Relaxed surfaces of PbCdGa6Ag8Mg16S32 (P222)

Miller indices refer to the conventional cell with roughly a = 11.5 Å, b = 11.5 Å, c = 10.9 Å. A slab's termination, or an adsorbate's site, needn't be the most stable one. Unless it was free, the lattice is the bulk crystal's, which may come from another functional.

A (110) slab (16 Ag, 2 Cd, 12 Ga, 32 Mg, 2 Pb and 64 S atoms), relaxed in r2SCAN with the first 64 atoms held:
128
Lattice="10.8943 0 0 0 16.2881 0 0 0 28.9133" pbc="T T F"
Ag 5.482 16.283 11.234
Ga 0 0.018 11.301
S 1.344 1.874 11.29
S 6.787 2.218 11.327
Ag 0 4.068 11.326
Ga 5.447 4.068 11.326
S 6.787 5.918 11.326
S 6.938 10.192 11.32
Ag 0 12.212 11.326
Cd 5.447 12.212 11.326
S 6.938 14.231 11.332
S 1.316 14.44 11.293
S 1.344 6.262 11.362
Ga 0 8.118 11.352
Ag 5.482 8.141 11.418
S 1.316 9.984 11.36
S 9.596 0.039 13.188
S 4.108 4.067 13.176
S 9.572 8.098 13.206
Mg 2.656 2.103 13.327
Mg 8.238 2.066 13.291
S 3.956 12.217 13.346
Mg 8.298 14.25 13.29
Mg 2.742 6.104 13.374
Mg 8.152 6.115 13.363
Mg 8.204 10.13 13.353
Mg 2.69 10.184 13.407
Mg 2.596 14.175 13.365
S 3.964 16.279 13.354
S 9.551 4.103 13.52
S 4.084 8.145 13.559
S 9.579 12.178 13.554
S 6.93 2.038 15.402
S 1.298 2.204 15.354
Ga 0 4.092 15.376
Ag 5.412 4.159 15.4
S 1.322 5.946 15.357
S 6.81 6.299 15.405
Ag 0 8.138 15.398
Ga 5.447 8.138 15.398
S 6.81 9.977 15.392
S 1.322 10.331 15.44
Ag 5.412 12.118 15.397
Ga 0 12.185 15.42
S 1.298 14.073 15.442
S 6.93 14.238 15.394
Ag 0 16.282 15.398
Pb 5.447 16.282 15.398
S 9.579 4.099 17.242
S 4.084 8.131 17.237
S 9.551 12.174 17.276
Mg 2.596 2.102 17.432
Mg 2.69 6.092 17.389
Mg 8.204 6.147 17.444
Mg 2.742 10.173 17.422
Mg 8.152 10.162 17.433
S 3.964 16.285 17.442
Mg 8.298 2.027 17.507
S 3.956 4.059 17.451
Mg 2.656 14.174 17.469
Mg 8.238 14.211 17.506
S 9.572 8.179 17.59
S 4.108 12.21 17.62
S 9.596 16.238 17.608
S 7.025 6.077 7.096
Pb 5.523 8.151 7.107
S 7.045 10.215 7.099
S 1.319 14.079 7.092
S 1.415 2.237 7.176
S 1.462 5.928 7.239
S 1.374 10.32 7.153
S 6.826 1.802 7.256
S 6.803 14.384 7.308
Ag 0.411 0.022 7.666
Ag 5.875 4.042 7.743
Ag 0.428 8.122 7.724
Ga 0.389 12.199 7.714
Ga 0.416 4.082 7.787
Ag 5.809 12.152 7.816
Ga 5.816 16.249 7.865
S 9.527 4.077 9.128
S 9.548 12.188 9.118
S 3.989 16.276 9.127
Mg 2.705 2.059 9.233
Mg 2.608 14.241 9.164
Mg 8.166 2.036 9.273
Mg 2.712 6.134 9.329
Mg 8.137 6.11 9.269
S 4.073 8.164 9.291
Mg 8.201 10.116 9.275
Mg 2.627 10.16 9.261
S 3.879 12.22 9.344
Mg 8.228 14.265 9.296
S 9.545 0.039 9.475
S 4.072 4.079 9.499
S 9.55 8.083 9.498
S 6.883 1.996 19.446
S 6.861 6.121 19.443
S 1.286 6.259 19.399
S 1.318 10.079 19.411
S 6.739 10.301 19.431
S 6.749 14.125 19.442
S 1.249 1.885 19.456
Ga 0.034 8.173 19.457
Ga 5.48 12.211 19.483
S 1.281 14.327 19.469
Ga 0.022 16.245 19.506
Cd 5.4 4.053 19.58
Ag 10.662 4.1 19.618
Ag 5.201 8.086 19.612
Ag 10.619 12.181 19.663
Ag 5.269 0.026 19.798
Mg 8.592 2.108 21.106
Mg 8.592 6.048 21.082
Mg 3.081 10.083 21.074
Mg 8.522 10.268 21.088
Mg 8.515 14.138 21.126
Mg 3.057 14.333 21.123
Mg 2.943 1.962 21.226
Mg 2.963 6.162 21.176
S 9.719 8.184 21.379
S 4.205 12.212 21.366
S 9.688 16.239 21.412
S 3.94 4.061 21.635
S 4.075 8.125 21.839
S 9.605 4.081 21.878
S 9.535 12.199 21.917
S 4.011 16.284 21.942

A (110) slab (16 Ag, 2 Cd, 12 Ga, 32 Mg, 2 Pb and 64 S atoms), relaxed in r2SCAN with the first 64 atoms held:
128
Lattice="10.8943 0 0 0 16.2881 0 0 0 28.9133" pbc="T T F"
Ag 5.482 16.283 11.234
Ga 0 0.018 11.301
S 1.344 1.874 11.29
S 6.787 2.218 11.327
Ag 0 4.068 11.326
Ga 5.447 4.068 11.326
S 6.787 5.918 11.326
S 6.938 10.192 11.32
Ag 0 12.212 11.326
Cd 5.447 12.212 11.326
S 6.938 14.231 11.332
S 1.316 14.44 11.293
S 1.344 6.262 11.362
Ga 0 8.118 11.352
Ag 5.482 8.141 11.418
S 1.316 9.984 11.36
S 9.596 0.039 13.188
S 4.108 4.067 13.176
S 9.572 8.098 13.206
Mg 2.656 2.103 13.327
Mg 8.238 2.066 13.291
S 3.956 12.217 13.346
Mg 8.298 14.25 13.29
Mg 2.742 6.104 13.374
Mg 8.152 6.115 13.363
Mg 8.204 10.13 13.353
Mg 2.69 10.184 13.407
Mg 2.596 14.175 13.365
S 3.964 16.279 13.354
S 9.551 4.103 13.52
S 4.084 8.145 13.559
S 9.579 12.178 13.554
S 6.93 2.038 15.402
S 1.298 2.204 15.354
Ga 0 4.092 15.376
Ag 5.412 4.159 15.4
S 1.322 5.946 15.357
S 6.81 6.299 15.405
Ag 0 8.138 15.398
Ga 5.447 8.138 15.398
S 6.81 9.977 15.392
S 1.322 10.331 15.44
Ag 5.412 12.118 15.397
Ga 0 12.185 15.42
S 1.298 14.073 15.442
S 6.93 14.238 15.394
Ag 0 16.282 15.398
Pb 5.447 16.282 15.398
S 9.579 4.099 17.242
S 4.084 8.131 17.237
S 9.551 12.174 17.276
Mg 2.596 2.102 17.432
Mg 2.69 6.092 17.389
Mg 8.204 6.147 17.444
Mg 2.742 10.173 17.422
Mg 8.152 10.162 17.433
S 3.964 16.285 17.442
Mg 8.298 2.027 17.507
S 3.956 4.059 17.451
Mg 2.656 14.174 17.469
Mg 8.238 14.211 17.506
S 9.572 8.179 17.59
S 4.108 12.21 17.62
S 9.596 16.238 17.608
Pb 5.386 8.139 6.897
S 7.011 6.114 7.075
S 7.025 10.16 7.083
S 1.283 14.064 7.121
S 1.382 2.244 7.198
S 1.363 10.32 7.185
S 6.793 1.805 7.267
S 1.451 5.92 7.267
S 6.77 14.381 7.314
Ag 0.409 0.019 7.666
Ag 5.886 4.076 7.718
Ag 0.433 8.115 7.734
Ga 0.385 4.091 7.82
Ag 5.814 12.115 7.771
Ga 0.354 12.181 7.752
Ga 5.793 16.248 7.876
S 9.514 12.171 9.144
S 3.968 16.274 9.139
Mg 2.705 2.07 9.235
S 9.497 4.09 9.151
Mg 8.093 6.136 9.233
S 4.117 8.161 9.246
Mg 8.152 10.087 9.237
Mg 2.61 14.225 9.169
Mg 8.156 2.041 9.268
Mg 2.746 6.164 9.34
Mg 2.667 10.126 9.273
S 3.902 12.215 9.333
Mg 8.218 14.257 9.287
S 9.54 0.036 9.475
S 4.083 4.078 9.494
S 9.549 8.083 9.502
S 6.884 1.996 19.448
S 6.862 6.124 19.446
S 1.289 6.26 19.403
S 1.32 10.078 19.415
S 6.739 10.302 19.433
S 6.749 14.126 19.443
S 1.248 1.885 19.457
Ga 0.035 8.174 19.457
Ga 5.48 12.211 19.483
S 1.28 14.326 19.469
Ga 0.022 16.244 19.506
Cd 5.404 4.055 19.577
Ag 10.661 4.101 19.614
Ag 5.194 8.09 19.606
Ag 10.617 12.179 19.66
Ag 5.27 0.027 19.798
Mg 8.595 2.107 21.106
Mg 8.594 6.05 21.083
Mg 3.088 10.079 21.073
Mg 8.522 10.267 21.088
Mg 8.517 14.138 21.125
Mg 3.057 14.33 21.123
Mg 2.944 1.962 21.223
Mg 2.972 6.168 21.175
S 9.721 8.185 21.38
S 4.207 12.211 21.367
S 9.69 16.238 21.413
S 3.942 4.062 21.631
S 4.09 8.125 21.845
S 9.608 4.081 21.876
S 9.538 12.198 21.916
S 4.01 16.284 21.941

A (110) slab (16 Ag, 2 Cd, 12 Ga, 32 Mg, 2 Pb and 64 S atoms), relaxed in r2SCAN with the first 64 atoms held:
128
Lattice="10.8943 0 0 0 16.2881 0 0 0 28.9502" pbc="T T F"
S 1.298 2.204 11.33
S 1.322 5.946 11.333
S 6.93 2.038 11.378
Ga 0 4.092 11.352
Ag 5.412 4.159 11.376
S 6.81 6.299 11.381
Ag 0 8.138 11.374
Ga 5.447 8.138 11.374
S 6.81 9.977 11.368
S 1.322 10.331 11.416
Ag 5.412 12.118 11.373
Ga 0 12.185 11.396
S 1.298 14.073 11.418
S 6.93 14.238 11.371
Ag 0 16.282 11.374
Pb 5.447 16.282 11.374
S 9.579 4.099 13.218
S 4.084 8.131 13.213
S 9.551 12.174 13.252
Mg 2.596 2.102 13.408
S 3.956 4.059 13.427
Mg 2.69 6.092 13.365
Mg 8.204 6.147 13.42
Mg 2.742 10.173 13.399
Mg 8.152 10.162 13.409
Mg 2.656 14.174 13.445
S 3.964 16.285 13.419
Mg 8.298 2.027 13.483
Mg 8.238 14.211 13.482
S 9.572 8.179 13.567
S 4.108 12.21 13.596
S 9.596 16.238 13.584
S 6.938 2.045 15.44
Ag 0 4.065 15.446
Cd 5.447 4.065 15.446
S 1.316 6.293 15.413
Ag 5.482 8.136 15.354
Ga 0 8.159 15.421
S 1.344 10.015 15.411
S 6.787 10.359 15.447
Ag 0 12.209 15.446
Ga 5.447 12.209 15.446
S 6.787 14.059 15.446
S 1.316 1.837 15.48
S 6.938 6.084 15.452
S 1.344 14.403 15.482
Ga 0 16.259 15.472
Ag 5.482 16.282 15.539
S 9.596 8.18 17.309
S 4.108 12.208 17.297
S 9.572 16.239 17.326
Mg 8.298 6.103 17.41
Mg 2.656 10.244 17.447
Mg 8.238 10.207 17.411
Mg 2.69 2.037 17.528
Mg 8.204 1.983 17.473
S 3.956 4.07 17.466
Mg 2.596 6.028 17.485
S 3.964 8.132 17.474
Mg 2.742 14.245 17.494
Mg 8.152 14.256 17.483
S 9.551 12.244 17.64
S 4.084 -0.001 17.679
S 9.579 4.031 17.674
S 7.069 10.149 7.101
S 7.066 14.261 7.088
S 1.323 1.858 7.191
S 1.406 6.289 7.234
S 1.318 14.407 7.244
S 6.798 2.217 7.265
S 6.791 5.937 7.276
S 1.401 9.992 7.281
Cd 5.853 12.203 7.576
Ag 0.383 4.096 7.745
Ag 5.862 16.245 7.736
Ga 5.815 4.078 7.84
Ga 0.391 8.137 7.831
Ag 5.833 8.198 7.798
Ag 0.344 12.173 7.788
Ga 0.352 16.282 7.804
S 9.523 0.019 9.222
Mg 2.602 2.087 9.237
Mg 8.212 2.069 9.216
S 4.031 4.059 9.178
S 9.538 8.116 9.212
Mg 8.138 10.137 9.228
Mg 8.219 14.228 9.155
Mg 2.704 6.119 9.284
Mg 8.132 6.126 9.291
Mg 2.704 10.209 9.337
S 4.01 12.218 9.261
Mg 2.595 14.134 9.297
S 3.901 16.272 9.378
S 9.496 4.104 9.551
S 4.05 8.142 9.574
S 9.485 12.179 9.609
Ga 5.466 0.014 19.521
S 6.754 1.908 19.485
S 1.281 2.103 19.543
Ga 0.023 4.01 19.542
S 1.226 5.974 19.533
S 6.917 5.983 19.494
Pb 5.483 8.102 19.531
S 1.272 10.326 19.469
S 6.883 10.258 19.488
Ga 0.025 12.26 19.496
S 1.321 14.141 19.485
S 6.738 14.382 19.488
Ag 5.07 4.002 19.738
Ag 10.615 8.159 19.687
Ag 5.142 12.273 19.673
Ag 10.597 16.261 19.707
Mg 8.661 10.123 21.144
Mg 3.088 14.159 21.149
Mg 8.517 14.372 21.138
Mg 8.515 1.897 21.152
Mg 3.08 2.133 21.172
Mg 2.936 5.918 21.237
Mg 8.681 6.155 21.163
Mg 2.941 10.323 21.215
S 9.703 12.269 21.421
S 4.209 16.286 21.425
S 9.691 3.999 21.467
S 3.956 8.127 21.602
S 4.099 12.204 21.949
S 4.084 4.061 22.045
S 9.57 8.151 21.977
S 9.554 16.272 21.988
